Relaxed surfaces of Ga2Te3 (Imm2)

Miller indices refer to the conventional cell with roughly a = 4.2 Å, b = 12.4 Å, c = 6.0 Å. A slab's termination, or an adsorbate's site, needn't be the most stable one. Unless it was free, the lattice is the bulk crystal's, which may come from another functional.

A (112) slab (12 Ga and 18 Te atoms), relaxed in r2SCAN with the first 10 atoms held:
30
Lattice="7.3252 0 0 -2.3935 9.1068 0 0 0 28.089" pbc="T T F"
Te 2.36 7.323 11.97
Ga -0.047 7.591 12.804
Te -1.311 5.229 12.932
Ga 3.479 5.682 13.585
Te 2.15 3.355 13.7
Te 5.948 1.413 14.389
Ga 3.542 1.681 15.223
Te -0.116 8.426 15.352
Ga 4.674 8.878 16.005
Te 3.345 6.551 16.119
Te -0.051 0.988 7.312
Te 1.115 8.01 7.717
Ga 5.03 0.735 8.446
Te 4.741 6.077 8.695
Ga -1.237 8.293 8.784
Te 1.178 4.179 9.565
Ga 6.037 4.563 10.285
Te 4.821 2.143 10.637
Ga 2.254 2.475 11.154
Te 0.967 0.159 11.305
Te -0.164 4.991 17.198
Ga 4.598 4.764 17.662
Te 3.463 2.414 17.765
Te -0.098 0.384 18.572
Ga 0.93 2.916 18.568
Ga -0.918 7.224 19.011
Te 4.719 5.454 20.247
Te 1.143 8.087 20.314
Ga 2.141 5.8 20.488
Te 1.141 3.546 21.09
